Relaxed structures from a DFT study of P substituting for Ni at the coincidence interface of NiAl(110) with Ta-terminated WC-type TaN(0001)

They can include metastable forms and reference structures, such as a clean host or a free molecule. Learned potentials proposed many of the starting structures, and made any amorphous part.

A periodic cell (Al78N60Ni77PTa80), relaxed in r2SCAN with the first 66 atoms held:
296
Lattice="-8.5906 8.0993 0 -5.7271 -12.149 0 -0.0582 0.4346 23.472" pbc="T T T"
Ni -6.718 -8.091 0.208
Ni -8.602 -3.862 0.227
Ni -9.191 -7.837 0.317
Ni -6.102 -4.305 0.259
Ni -3.56 -4.176 0.258
Ni -12.082 -3.805 0.308
Ni -11.728 -0.152 0.332
Ni -0.564 -0.095 0.284
Ni -8.913 0.208 0.302
Ni -9.167 4.173 0.252
Ni -5.968 4.305 0.345
Al -4.942 -9.923 0.364
Al -4.818 -6.424 0.356
Al -10.448 -5.653 0.384
Al -2.179 -2.166 0.442
Al -10.343 -2.115 0.378
Al -7.555 -1.764 0.414
Al -1.997 1.885 0.4
Al -10.459 2.085 0.374
Al -7.443 2.376 0.408
Al -7.668 6.096 0.378
Al -4.993 -2.033 0.492
Ni -3.462 -0.178 0.512
Ni -6.156 0.343 0.475
Al -4.598 2.141 0.517
Al -7.687 -6.005 0.758
N -4.347 -6.405 20.047
N -5.057 -9.253 20.054
N -7.192 -7.238 20.104
N -9.377 -5.212 20.108
N -6.496 -4.389 20.088
N -3.619 -3.574 20.053
N -11.529 -3.186 20.069
N -8.662 -2.391 20.101
N -5.774 -1.571 20.094
N -2.891 -0.736 20.09
N -10.801 -0.348 20.075
N -7.946 0.446 20.101
N -5.075 1.257 20.11
N -2.199 2.089 20.079
N -10.095 2.502 20.054
N -7.24 3.281 20.074
N -4.354 4.089 20.077
N -9.35 5.323 20.077
N -6.504 6.116 20.08
N -8.64 8.171 20.066
Ta -6.258 -10.439 21.516
Ta -8.389 -8.433 21.543
Ta -5.473 -7.631 21.539
Ta -10.57 -6.49 21.504
Ta -4.807 -4.744 21.475
Ta -12.706 -4.4 21.525
Ta -6.971 -2.798 21.55
Ta -4.045 -1.955 21.532
Ta -12.017 -1.556 21.528
Ta -1.183 -1.141 21.531
Ta -9.159 -0.771 21.541
Ta -11.3 1.288 21.519
Ta -8.502 2.066 21.524
Ta -5.632 2.887 21.543
Ta -10.563 4.123 21.522
Ta -7.689 4.861 21.549
Ta -7.681 -5.612 21.599
Ta -9.924 -3.611 21.555
Ta -6.274 0.002 21.598
Ta -3.388 0.92 21.597
Ni -3.374 -6.102 2.339
Ni -11.926 -1.974 2.338
Ni -6.299 -10.118 2.412
Al -4.816 -8.121 2.383
Ni -11.885 -5.946 2.373
Al -4.807 -4.053 2.41
Al -13.405 -3.997 2.358
Al -1.963 -4.043 2.372
Al -10.447 -3.926 2.395
Ni -8.962 -1.934 2.43
Al -1.951 -0.016 2.433
Al -10.427 0.05 2.362
Al -7.6 0.124 2.449
Ni -9.012 2.116 2.369
Al -7.602 4.175 2.378
Ni -9.121 6.105 2.378
Al -7.704 -8.08 2.463
Ni -6.162 -6.077 2.525
Al -7.587 -3.972 2.466
Ni -3.455 -2.011 2.511
Ni -6.224 -1.942 2.543
Al -4.805 0.063 2.52
Ni -3.337 2.04 2.531
Ni -6.151 2.136 2.494
Al -4.757 4.142 2.452
Ni -9.143 -5.995 2.568
Ni -6.219 -8.046 4.433
Al -4.742 -6.033 4.442
Ni -11.93 -3.965 4.38
Ni -3.36 -3.983 4.422
Al -13.364 -1.974 4.39
Al -10.485 -1.967 4.407
Ni -11.9 0.038 4.353
Ni -0.475 0.038 4.424
Ni -9.051 0.064 4.447
Al -10.493 2.087 4.386
Ni -9.063 4.118 4.373
Ni -6.193 4.087 4.448
Al -7.624 6.132 4.407
Al -7.635 -10.08 4.493
Ni -9.099 -8.037 4.509
Al -10.538 -6.01 4.51
Al -7.656 -6.025 4.494
Ni -9.068 -3.999 4.469
Ni -6.218 -4.03 4.489
Al -7.644 -1.971 4.519
Al -4.812 -1.969 4.534
Al -1.913 -1.98 4.451
Ni -3.359 0.037 4.516
Ni -6.226 0.071 4.543
Al -7.639 2.099 4.467
Al -4.773 2.076 4.534
Al -4.734 -8.027 6.369
Ni -3.336 -5.982 6.433
Al -13.331 -3.996 6.418
Ni -11.923 -1.979 6.428
Al -10.502 0.065 6.411
Al -10.489 4.125 6.42
Al -7.615 4.091 6.442
Ni -6.146 -10.043 6.462
Al -7.635 -8.042 6.476
Ni -11.936 -6.026 6.505
Ni -9.081 -6.041 6.542
Ni -6.21 -6.011 6.464
Al -10.51 -4.014 6.471
Al -7.665 -3.99 6.533
Al -4.811 -3.955 6.457
Ni -9.109 -1.974 6.495
Ni -3.333 -1.957 6.496
Al -7.676 0.053 6.537
Al -1.893 0.068 6.457
Ni -9.089 2.094 6.455
Ni -3.326 2.086 6.532
Ni -9.031 6.154 6.464
Ni -6.247 -1.941 6.569
Al -4.774 0.06 6.563
Ni -6.219 2.045 6.554
Al -4.787 4.076 6.551
Ni -11.939 0.081 8.349
Ni -6.102 -7.982 8.362
Al -4.776 -5.886 8.438
Ni -3.401 -3.913 8.387
Ni -0.437 0.067 8.39
Ni -9.027 4.06 8.39
Al -7.539 -10.038 8.509
Al -10.523 -6.157 8.539
Al -7.594 -5.989 8.546
Ni -11.95 -4.066 8.479
Al -13.311 -1.968 8.537
Al -10.544 -2.025 8.508
Al -4.749 -1.88 8.549
Al -1.84 -1.936 8.477
Ni -9.2 0.029 8.525
Ni -3.222 0.096 8.547
Al -7.711 2.005 8.529
Al -10.567 2.08 8.467
Al -7.637 6.029 8.507
Ni -8.961 -8.077 8.575
Ni -9.157 -4.052 8.558
Ni -6.209 -3.9 8.557
Al -7.719 -1.963 8.571
Ni -6.253 0.059 8.608
Al -4.721 2.053 8.574
Ni -6.265 3.977 8.612
Al -10.531 4.131 10.186
Al -4.61 -7.65 10.314
Al -13.503 -4.217 10.37
Al -7.319 -8.022 10.507
Al -10.634 -0.173 10.531
Al -1.8 0.238 10.528
Ni -8.861 -6.158 10.645
Ni -6.096 -5.81 10.6
Ni -3.514 -5.652 10.648
Al -10.636 -4.552 10.58
Al -7.713 -4.011 10.565
Al -4.797 -3.584 10.573
Ni -11.714 -2.527 10.629
Ni -6.428 -1.75 10.643
Al -4.651 -0.107 10.569
Al -7.852 0.237 10.582
Ni -6.009 1.88 10.62
Ni -3.224 2.174 10.626
Al -7.732 3.659 10.601
Al -4.71 4.111 10.569
Ni -9.135 -2.096 10.653
Ni -2.92 -1.853 10.689
Ni -9.013 5.824 10.697
Ni -6.518 5.82 10.716
Ni -9.65 2.013 10.764
P -5.091 -9.756 11.13
Ta -10.558 4.105 12.825
Ta -6.371 -10.554 12.92
Ta -8.518 -8.436 12.889
Ta -5.588 -7.687 12.867
Ta -10.544 -6.404 12.886
Ta -7.671 -5.668 12.882
Ta -4.835 -4.882 12.92
Ta -12.649 -4.381 12.887
Ta -9.797 -3.531 12.892
Ta -6.984 -2.782 12.899
Ta -4.194 -1.988 12.87
Ta -11.965 -1.522 12.94
Ta -1.252 -1.186 12.874
Ta -9.114 -0.718 12.9
Ta -6.288 0.067 12.896
Ta -3.451 0.857 12.874
Ta -11.247 1.285 12.881
Ta -8.339 2.087 12.892
Ta -5.583 2.924 12.9
Ta -7.675 4.972 12.945
N -7.23 -7.253 14.348
N -9.346 -5.197 14.34
N -6.502 -4.413 14.348
N -3.654 -3.595 14.317
N -2.945 -0.77 14.325
N -10.059 2.482 14.322
N -9.366 5.331 14.338
N -5.078 -9.278 14.356
N -4.356 -6.447 14.351
N -11.487 -3.164 14.354
N -8.638 -2.355 14.36
N -5.803 -1.567 14.356
N -10.778 -0.332 14.371
N -7.917 0.465 14.372
N -5.08 1.278 14.35
N -2.254 2.08 14.353
N -7.214 3.318 14.378
N -4.372 4.128 14.366
N -6.481 6.152 14.353
N -8.646 8.151 14.353
Ta -10.56 4.108 15.742
Ta -6.271 -10.476 15.777
Ta -8.418 -8.448 15.775
Ta -5.552 -7.647 15.766
Ta -10.555 -6.41 15.777
Ta -7.695 -5.614 15.775
Ta -4.832 -4.808 15.767
Ta -12.704 -4.388 15.769
Ta -9.835 -3.581 15.776
Ta -6.977 -2.78 15.78
Ta -4.12 -1.971 15.761
Ta -11.988 -1.559 15.783
Ta -1.26 -1.156 15.764
Ta -9.12 -0.747 15.783
Ta -6.263 0.059 15.783
Ta -3.41 0.863 15.773
Ta -11.271 1.275 15.765
Ta -8.409 2.09 15.776
Ta -5.551 2.898 15.783
Ta -7.697 4.927 15.785
N -5.072 -9.256 17.21
N -7.219 -7.232 17.219
N -4.354 -6.426 17.202
N -9.359 -5.207 17.222
N -6.506 -4.402 17.219
N -3.633 -3.583 17.198
N -11.509 -3.184 17.218
N -8.646 -2.374 17.225
N -5.784 -1.563 17.222
N -2.923 -0.751 17.212
N -10.792 -0.346 17.217
N -7.929 0.46 17.226
N -5.069 1.269 17.227
N -2.212 2.08 17.217
N -10.081 2.492 17.201
N -7.218 3.296 17.223
N -4.356 4.103 17.22
N -9.369 5.325 17.205
N -6.499 6.136 17.216
N -8.648 8.157 17.209
Ta -6.262 -10.466 18.65
Ta -4.83 -4.796 18.637
Ta -11.274 1.278 18.644
Ta -10.556 4.116 18.637
Ta -8.41 -8.447 18.663
Ta -5.546 -7.629 18.65
Ta -10.557 -6.427 18.658
Ta -7.694 -5.613 18.68
Ta -12.705 -4.399 18.652
Ta -9.842 -3.592 18.667
Ta -6.981 -2.778 18.669
Ta -4.111 -1.958 18.656
Ta -11.989 -1.56 18.653
Ta -1.249 -1.15 18.654
Ta -9.126 -0.758 18.666
Ta -6.261 0.052 18.679
Ta -3.399 0.869 18.673
Ta -8.414 2.077 18.657
Ta -5.549 2.881 18.669
Ta -7.696 4.916 18.658

A periodic cell (Al78N60Ni77PTa80), relaxed in r2SCAN with the first 66 atoms held:
296
Lattice="-8.5906 8.0993 0 -5.7271 -12.149 0 -0.0582 0.4346 23.472" pbc="T T T"
Ni -6.718 -8.091 0.208
Ni -8.602 -3.862 0.227
Ni -9.191 -7.837 0.317
Ni -6.102 -4.305 0.259
Ni -3.56 -4.176 0.258
Ni -12.082 -3.805 0.308
Ni -11.728 -0.152 0.332
Ni -0.564 -0.095 0.284
Ni -8.913 0.208 0.302
Ni -9.167 4.173 0.252
Ni -5.968 4.305 0.345
Al -4.942 -9.923 0.364
Al -4.818 -6.424 0.356
Al -10.448 -5.653 0.384
Al -2.179 -2.166 0.442
Al -10.343 -2.115 0.378
Al -7.555 -1.764 0.414
Al -1.997 1.885 0.4
Al -10.459 2.085 0.374
Al -7.443 2.376 0.408
Al -7.668 6.096 0.378
Al -4.993 -2.033 0.492
Ni -3.462 -0.178 0.512
Ni -6.156 0.343 0.475
Al -4.598 2.141 0.517
Al -7.687 -6.005 0.758
N -4.347 -6.405 20.047
N -5.057 -9.253 20.054
N -7.192 -7.238 20.104
N -9.377 -5.212 20.108
N -6.496 -4.389 20.088
N -3.619 -3.574 20.053
N -11.529 -3.186 20.069
N -8.662 -2.391 20.101
N -5.774 -1.571 20.094
N -2.891 -0.736 20.09
N -10.801 -0.348 20.075
N -7.946 0.446 20.101
N -5.075 1.257 20.11
N -2.199 2.089 20.079
N -10.095 2.502 20.054
N -7.24 3.281 20.074
N -4.354 4.089 20.077
N -9.35 5.323 20.077
N -6.504 6.116 20.08
N -8.64 8.171 20.066
Ta -6.258 -10.439 21.516
Ta -8.389 -8.433 21.543
Ta -5.473 -7.631 21.539
Ta -10.57 -6.49 21.504
Ta -4.807 -4.744 21.475
Ta -12.706 -4.4 21.525
Ta -6.971 -2.798 21.55
Ta -4.045 -1.955 21.532
Ta -12.017 -1.556 21.528
Ta -1.183 -1.141 21.531
Ta -9.159 -0.771 21.541
Ta -11.3 1.288 21.519
Ta -8.502 2.066 21.524
Ta -5.632 2.887 21.543
Ta -10.563 4.123 21.522
Ta -7.689 4.861 21.549
Ta -7.681 -5.612 21.599
Ta -9.924 -3.611 21.555
Ta -6.274 0.002 21.598
Ta -3.388 0.92 21.597
Ni -3.376 -6.113 2.341
Al -13.405 -3.994 2.349
Ni -11.923 -1.972 2.334
Ni -6.303 -10.116 2.404
Al -4.816 -8.121 2.389
Ni -11.883 -5.942 2.371
Al -4.808 -4.058 2.412
Al -1.97 -4.044 2.374
Al -10.44 -3.926 2.398
Ni -8.962 -1.93 2.424
Al -10.431 0.049 2.37
Al -1.958 -0.017 2.424
Al -7.606 0.128 2.446
Ni -9.019 2.12 2.37
Al -4.756 4.146 2.45
Al -7.605 4.177 2.372
Ni -9.124 6.11 2.376
Al -7.701 -8.077 2.468
Ni -6.163 -6.08 2.531
Al -7.587 -3.973 2.469
Ni -3.463 -2.015 2.508
Ni -6.228 -1.939 2.54
Al -4.81 0.064 2.514
Ni -3.341 2.043 2.523
Ni -6.154 2.14 2.491
Ni -9.134 -5.996 2.574
Ni -6.219 -8.046 4.448
Ni -11.937 -3.963 4.365
Ni -3.367 -3.967 4.433
Al -13.367 -1.969 4.376
Al -10.477 -1.97 4.403
Al -1.916 -1.984 4.442
Ni -11.905 0.038 4.38
Ni -0.486 0.036 4.398
Al -10.497 2.086 4.393
Ni -9.064 4.112 4.364
Ni -6.199 4.098 4.439
Al -7.63 6.134 4.394
Al -7.652 -10.076 4.476
Ni -9.102 -8.036 4.511
Al -10.543 -6.005 4.505
Al -7.644 -6.029 4.511
Al -4.746 -6.037 4.461
Ni -9.058 -4.019 4.483
Ni -6.213 -4.029 4.486
Al -7.647 -1.976 4.517
Al -4.819 -1.971 4.535
Ni -3.369 0.037 4.498
Ni -9.051 0.066 4.452
Ni -6.233 0.072 4.53
Al -7.641 2.099 4.466
Al -4.784 2.079 4.528
Ni -6.189 -10.046 6.404
Al -4.751 -8.032 6.424
Ni -3.331 -5.983 6.433
Al -13.364 -3.988 6.384
Ni -11.921 -1.974 6.395
Al -10.506 0.056 6.428
Al -1.894 0.058 6.424
Al -10.482 4.112 6.42
Al -7.611 4.088 6.436
Ni -9.023 6.128 6.444
Al -7.634 -8.029 6.493
Ni -11.962 -6.006 6.498
Ni -9.098 -6.021 6.539
Ni -6.198 -6.028 6.516
Al -10.518 -4.006 6.458
Al -7.652 -3.997 6.538
Al -4.81 -3.977 6.47
Ni -9.095 -1.988 6.502
Ni -3.33 -1.959 6.502
Al -7.671 0.045 6.538
Al -4.792 0.047 6.534
Ni -9.081 2.08 6.466
Ni -3.347 2.089 6.527
Al -4.808 4.096 6.529
Ni -6.254 -1.956 6.572
Ni -6.221 2.042 6.555
Ni -12.012 -4.033 8.411
Ni -3.392 -3.958 8.391
Al -13.34 -1.955 8.387
Ni -11.914 0.041 8.428
Ni -3.249 0.005 8.445
Ni -0.476 0.099 8.384
Ni -8.995 4.062 8.385
Al -7.611 -10.016 8.483
Ni -9.056 -7.986 8.501
Ni -6.16 -7.995 8.484
Al -4.746 -5.98 8.494
Al -10.536 -2.033 8.489
Al -1.827 -1.974 8.451
Al -4.753 -1.927 8.539
Ni -9.177 0.008 8.517
Al -10.546 2.064 8.461
Al -7.645 6.065 8.525
Al -10.572 -6.081 8.558
Al -7.63 -5.957 8.552
Ni -9.143 -4.024 8.551
Ni -6.179 -3.946 8.584
Al -7.704 -1.986 8.586
Ni -6.229 0.036 8.608
Al -7.7 1.997 8.562
Al -4.719 2.026 8.579
Ni -6.223 3.981 8.591
Al -10.49 4.117 10.187
Ni -6.033 -9.849 10.399
Al -13.53 -4.05 10.412
Ni -11.985 -2.206 10.432
Al -1.797 0.086 10.438
Al -4.579 -7.961 10.472
Al -10.759 -4.223 10.497
Al -10.586 -0.126 10.545
Al -7.388 -7.645 10.576
Ni -5.931 -5.783 10.62
Ni -3.431 -5.786 10.601
Al -7.706 -4.053 10.573
Al -4.709 -3.628 10.57
Ni -6.388 -1.808 10.639
Al -4.667 -0.123 10.555
Al -7.837 0.16 10.582
Ni -6.063 1.858 10.619
Al -7.677 3.725 10.594
Al -4.731 4.033 10.568
Ni -9.21 -6.024 10.678
Ni -9.181 -2.124 10.667
Ni -2.933 -1.886 10.679
Ni -9.555 2.023 10.723
Ni -8.973 5.872 10.693
Ni -6.429 5.936 10.696
P -2.409 2.256 11.123
Ta -11.991 -1.51 12.824
Ta -10.562 4.115 12.819
Ta -6.259 -10.508 12.862
Ta -5.606 -7.634 12.913
Ta -10.561 -6.409 12.888
Ta -7.678 -5.665 12.889
Ta -4.845 -4.867 12.928
Ta -12.629 -4.394 12.882
Ta -9.776 -3.568 12.895
Ta -6.982 -2.78 12.9
Ta -4.189 -1.999 12.87
Ta -1.242 -1.179 12.89
Ta -9.118 -0.722 12.91
Ta -6.272 0.074 12.889
Ta -3.411 0.848 12.887
Ta -11.254 1.282 12.871
Ta -8.341 2.089 12.881
Ta -5.598 2.916 12.927
Ta -8.484 -8.413 12.972
Ta -7.68 4.976 12.95
N -5.07 -9.269 14.34
N -9.35 -5.205 14.35
N -3.653 -3.587 14.321
N -11.481 -3.165 14.331
N -2.933 -0.762 14.331
N -10.788 -0.341 14.34
N -10.061 2.483 14.316
N -9.364 5.331 14.34
N -8.64 8.148 14.339
N -7.233 -7.239 14.388
N -4.352 -6.439 14.357
N -6.507 -4.41 14.356
N -8.639 -2.36 14.359
N -5.801 -1.566 14.353
N -7.915 0.465 14.364
N -5.073 1.279 14.358
N -2.211 2.075 14.357
N -7.214 3.316 14.378
N -4.379 4.122 14.393
N -6.481 6.146 14.365
Ta -10.558 4.109 15.741
Ta -6.26 -10.475 15.764
Ta -8.416 -8.45 15.805
Ta -5.547 -7.644 15.775
Ta -10.556 -6.412 15.787
Ta -7.696 -5.61 15.787
Ta -4.831 -4.804 15.771
Ta -12.7 -4.385 15.764
Ta -9.836 -3.58 15.773
Ta -6.977 -2.778 15.781
Ta -4.116 -1.967 15.764
Ta -11.986 -1.561 15.752
Ta -1.255 -1.153 15.763
Ta -9.122 -0.747 15.778
Ta -6.261 0.059 15.782
Ta -3.402 0.866 15.778
Ta -11.269 1.274 15.758
Ta -8.409 2.088 15.773
Ta -5.548 2.895 15.794
Ta -7.695 4.925 15.787
N -5.065 -9.258 17.206
N -7.216 -7.229 17.23
N -4.351 -6.425 17.204
N -9.359 -5.205 17.227
N -6.505 -4.399 17.222
N -3.632 -3.582 17.199
N -11.508 -3.179 17.209
N -8.646 -2.372 17.224
N -5.783 -1.563 17.222
N -2.921 -0.749 17.214
N -10.794 -0.348 17.207
N -7.929 0.46 17.223
N -5.067 1.267 17.231
N -2.206 2.077 17.221
N -10.08 2.492 17.198
N -7.218 3.294 17.225
N -4.356 4.103 17.232
N -9.368 5.325 17.205
N -6.5 6.136 17.218
N -8.645 8.159 17.205
Ta -6.259 -10.467 18.647
Ta -4.829 -4.795 18.639
Ta -12.704 -4.398 18.649
Ta -11.988 -1.56 18.645
Ta -11.273 1.277 18.641
Ta -10.555 4.116 18.637
Ta -8.408 -8.447 18.67
Ta -5.544 -7.63 18.652
Ta -10.558 -6.426 18.661
Ta -7.693 -5.612 18.685
Ta -9.843 -3.59 18.666
Ta -6.981 -2.777 18.669
Ta -4.11 -1.958 18.656
Ta -1.247 -1.15 18.653
Ta -9.127 -0.758 18.663
Ta -6.261 0.052 18.679
Ta -3.397 0.868 18.676
Ta -8.414 2.077 18.656
Ta -5.549 2.881 18.672
Ta -7.696 4.916 18.659

A periodic cell (Al78N60Ni77PTa80), relaxed in r2SCAN with the first 66 atoms held:
296
Lattice="-8.5906 8.0993 0 -5.7271 -12.149 0 -0.0582 0.4346 23.472" pbc="T T T"
Ni -6.718 -8.091 0.208
Ni -8.602 -3.862 0.227
Ni -9.191 -7.837 0.317
Ni -6.102 -4.305 0.259
Ni -3.56 -4.176 0.258
Ni -12.082 -3.805 0.308
Ni -11.728 -0.152 0.332
Ni -0.564 -0.095 0.284
Ni -8.913 0.208 0.302
Ni -9.167 4.173 0.252
Ni -5.968 4.305 0.345
Al -4.942 -9.923 0.364
Al -4.818 -6.424 0.356
Al -10.448 -5.653 0.384
Al -2.179 -2.166 0.442
Al -10.343 -2.115 0.378
Al -7.555 -1.764 0.414
Al -1.997 1.885 0.4
Al -10.459 2.085 0.374
Al -7.443 2.376 0.408
Al -7.668 6.096 0.378
Al -4.993 -2.033 0.492
Ni -3.462 -0.178 0.512
Ni -6.156 0.343 0.475
Al -4.598 2.141 0.517
Al -7.687 -6.005 0.758
N -4.347 -6.405 20.047
N -5.057 -9.253 20.054
N -7.192 -7.238 20.104
N -9.377 -5.212 20.108
N -6.496 -4.389 20.088
N -3.619 -3.574 20.053
N -11.529 -3.186 20.069
N -8.662 -2.391 20.101
N -5.774 -1.571 20.094
N -2.891 -0.736 20.09
N -10.801 -0.348 20.075
N -7.946 0.446 20.101
N -5.075 1.257 20.11
N -2.199 2.089 20.079
N -10.095 2.502 20.054
N -7.24 3.281 20.074
N -4.354 4.089 20.077
N -9.35 5.323 20.077
N -6.504 6.116 20.08
N -8.64 8.171 20.066
Ta -6.258 -10.439 21.516
Ta -8.389 -8.433 21.543
Ta -5.473 -7.631 21.539
Ta -10.57 -6.49 21.504
Ta -4.807 -4.744 21.475
Ta -12.706 -4.4 21.525
Ta -6.971 -2.798 21.55
Ta -4.045 -1.955 21.532
Ta -12.017 -1.556 21.528
Ta -1.183 -1.141 21.531
Ta -9.159 -0.771 21.541
Ta -11.3 1.288 21.519
Ta -8.502 2.066 21.524
Ta -5.632 2.887 21.543
Ta -10.563 4.123 21.522
Ta -7.689 4.861 21.549
Ta -7.681 -5.612 21.599
Ta -9.924 -3.611 21.555
Ta -6.274 0.002 21.598
Ta -3.388 0.92 21.597
Ni -3.383 -6.097 2.343
Ni -11.927 -1.968 2.338
Ni -6.303 -10.107 2.409
Al -4.82 -8.113 2.391
Ni -11.882 -5.94 2.376
Al -13.403 -3.985 2.357
Al -4.815 -4.049 2.406
Al -1.969 -4.036 2.366
Al -10.447 -3.919 2.403
Ni -8.967 -1.919 2.429
Al -1.956 -0.008 2.423
Al -10.435 0.061 2.369
Al -7.604 0.137 2.444
Ni -9.013 2.13 2.364
Al -7.599 4.186 2.369
Ni -9.118 6.119 2.38
Al -7.704 -8.069 2.471
Ni -6.172 -6.069 2.538
Al -7.594 -3.963 2.465
Ni -3.463 -2.009 2.506
Ni -6.232 -1.927 2.536
Al -4.809 0.073 2.514
Ni -3.341 2.049 2.524
Ni -6.147 2.15 2.484
Al -4.752 4.156 2.452
Ni -9.135 -5.986 2.578
Ni -3.372 -3.955 4.412
Ni -11.934 -3.933 4.39
Al -13.372 -1.951 4.389
Al -1.919 -1.962 4.43
Al -10.482 -1.947 4.411
Ni -11.909 0.06 4.376
Ni -9.046 0.086 4.444
Ni -0.492 0.052 4.408
Al -10.496 2.103 4.374
Ni -9.057 4.137 4.356
Ni -6.19 4.12 4.439
Al -7.623 6.158 4.399
Al -7.656 -10.059 4.476
Ni -9.105 -8.012 4.523
Ni -6.227 -8.032 4.456
Al -10.54 -5.981 4.521
Al -7.658 -6.009 4.519
Al -4.75 -6.022 4.456
Ni -9.063 -3.982 4.481
Ni -6.227 -4.013 4.477
Al -7.646 -1.955 4.518
Al -4.827 -1.951 4.522
Ni -3.371 0.045 4.508
Ni -6.229 0.089 4.533
Al -7.63 2.121 4.452
Al -4.778 2.101 4.524
Ni -6.211 -10.022 6.413
Al -4.75 -8.014 6.418
Ni -3.32 -5.943 6.425
Al -13.377 -3.957 6.398
Al -4.819 -3.946 6.437
Ni -11.924 -1.942 6.427
Al -10.494 0.078 6.41
Al -1.914 0.099 6.448
Ni -9.076 2.118 6.419
Al -7.616 4.125 6.432
Al -10.478 4.155 6.383
Ni -9.042 6.164 6.429
Al -7.639 -7.999 6.516
Ni -11.968 -5.976 6.514
Ni -6.2 -6.008 6.496
Al -10.517 -3.987 6.482
Al -7.649 -3.976 6.545
Ni -9.09 -1.966 6.505
Ni -3.342 -1.915 6.457
Al -7.669 0.073 6.534
Ni -6.212 2.083 6.532
Ni -3.344 2.13 6.519
Ni -9.096 -6.003 6.577
Ni -6.245 -1.928 6.572
Al -4.789 0.095 6.554
Al -4.803 4.13 6.559
Ni -3.372 -3.86 8.293
Al -4.688 -5.951 8.437
Ni -12.049 -3.999 8.434
Al -13.397 -1.932 8.42
Ni -11.884 -0.018 8.391
Ni -0.495 0.139 8.392
Al -10.513 2.082 8.404
Ni -9.044 4.105 8.369
Al -7.609 -9.953 8.507
Ni -6.117 -7.922 8.488
Al -10.521 -2.05 8.501
Al -1.857 -1.872 8.459
Al -4.738 -1.849 8.531
Ni -9.182 0.03 8.529
Ni -3.256 0.139 8.525
Al -7.698 2.043 8.502
Al -7.682 6.113 8.527
Ni -9.023 -7.963 8.597
Al -10.586 -6.048 8.568
Al -7.592 -5.927 8.566
Ni -9.112 -4.019 8.579
Ni -6.115 -3.922 8.575
Al -7.689 -1.969 8.585
Ni -6.264 0.08 8.623
Al -4.739 2.108 8.575
Ni -6.29 4.043 8.599
Al -1.939 -3.875 10.142
Al -4.586 -8.04 10.428
Al -13.594 -4.003 10.439
Ni -12.035 -2.181 10.422
Ni -6.187 -9.773 10.47
Al -10.787 -4.174 10.501
Al -1.853 0.281 10.534
Al -7.437 -7.693 10.559
Ni -5.774 -5.857 10.579
Al -7.629 -4.059 10.575
Al -4.796 -3.496 10.592
Al -10.571 -0.206 10.553
Al -4.659 -0.045 10.57
Al -7.874 0.269 10.589
Ni -6.071 1.923 10.597
Ni -3.219 2.257 10.648
Al -7.762 3.72 10.582
Al -4.77 4.127 10.576
Ni -9.222 -5.938 10.69
Ni -9.129 -2.135 10.673
Ni -2.921 -1.815 10.724
Ni -6.424 -1.709 10.666
Ni -8.97 5.901 10.706
Ni -6.435 5.973 10.689
Ni -9.797 2.069 10.8
P -3.488 -5.638 10.988
Ta -6.281 -10.526 12.829
Ta -11.984 -1.514 12.829
Ta -10.549 4.112 12.823
Ta -8.492 -8.464 12.9
Ta -5.648 -7.667 12.89
Ta -10.553 -6.408 12.898
Ta -7.663 -5.667 12.88
Ta -12.632 -4.392 12.882
Ta -9.765 -3.575 12.893
Ta -6.974 -2.778 12.912
Ta -4.193 -1.976 12.883
Ta -1.247 -1.178 12.882
Ta -9.117 -0.73 12.916
Ta -6.29 0.072 12.896
Ta -3.428 0.855 12.891
Ta -11.259 1.253 12.949
Ta -8.348 2.087 12.885
Ta -5.573 2.906 12.902
Ta -7.668 4.973 12.943
Ta -4.862 -4.849 12.963
N -5.074 -9.274 14.326
N -9.342 -5.211 14.348
N -3.647 -3.587 14.332
N -11.48 -3.169 14.331
N -2.934 -0.767 14.332
N -2.222 2.065 14.334
N -10.062 2.481 14.338
N -9.366 5.323 14.331
N -8.64 8.146 14.329
N -7.235 -7.253 14.363
N -4.354 -6.438 14.37
N -6.51 -4.41 14.372
N -8.634 -2.361 14.363
N -5.802 -1.561 14.364
N -10.787 -0.359 14.366
N -7.92 0.467 14.372
N -5.072 1.273 14.355
N -7.213 3.312 14.373
N -4.363 4.117 14.368
N -6.481 6.14 14.364
Ta -10.556 4.108 15.749
Ta -6.261 -10.479 15.75
Ta -8.413 -8.456 15.777
Ta -5.549 -7.65 15.77
Ta -10.552 -6.418 15.782
Ta -7.695 -5.617 15.782
Ta -4.831 -4.807 15.787
Ta -12.7 -4.391 15.761
Ta -9.835 -3.585 15.773
Ta -6.977 -2.779 15.789
Ta -4.115 -1.968 15.77
Ta -11.987 -1.566 15.754
Ta -1.254 -1.157 15.76
Ta -9.12 -0.75 15.786
Ta -6.261 0.059 15.786
Ta -3.4 0.862 15.774
Ta -11.27 1.271 15.782
Ta -8.407 2.088 15.778
Ta -5.546 2.894 15.784
Ta -7.693 4.921 15.784
N -5.067 -9.262 17.201
N -7.218 -7.235 17.222
N -4.354 -6.428 17.21
N -9.358 -5.209 17.224
N -6.507 -4.403 17.226
N -3.631 -3.582 17.206
N -11.508 -3.183 17.207
N -8.646 -2.376 17.227
N -5.783 -1.563 17.226
N -2.918 -0.75 17.214
N -10.794 -0.353 17.215
N -7.929 0.459 17.227
N -5.066 1.267 17.228
N -2.204 2.076 17.212
N -10.078 2.492 17.207
N -7.215 3.293 17.224
N -4.353 4.099 17.223
N -9.366 5.323 17.206
N -6.498 6.133 17.215
N -8.645 8.157 17.2
Ta -6.26 -10.468 18.643
Ta -4.83 -4.796 18.643
Ta -12.704 -4.399 18.648
Ta -11.989 -1.562 18.646
Ta -11.273 1.275 18.648
Ta -10.554 4.116 18.64
Ta -8.408 -8.449 18.663
Ta -5.545 -7.633 18.651
Ta -10.557 -6.428 18.659
Ta -7.694 -5.615 18.684
Ta -9.842 -3.593 18.666
Ta -6.981 -2.778 18.672
Ta -4.109 -1.957 18.659
Ta -1.246 -1.15 18.652
Ta -9.127 -0.759 18.667
Ta -6.26 0.052 18.681
Ta -3.396 0.868 18.673
Ta -8.412 2.076 18.659
Ta -5.548 2.88 18.669
Ta -7.695 4.916 18.658
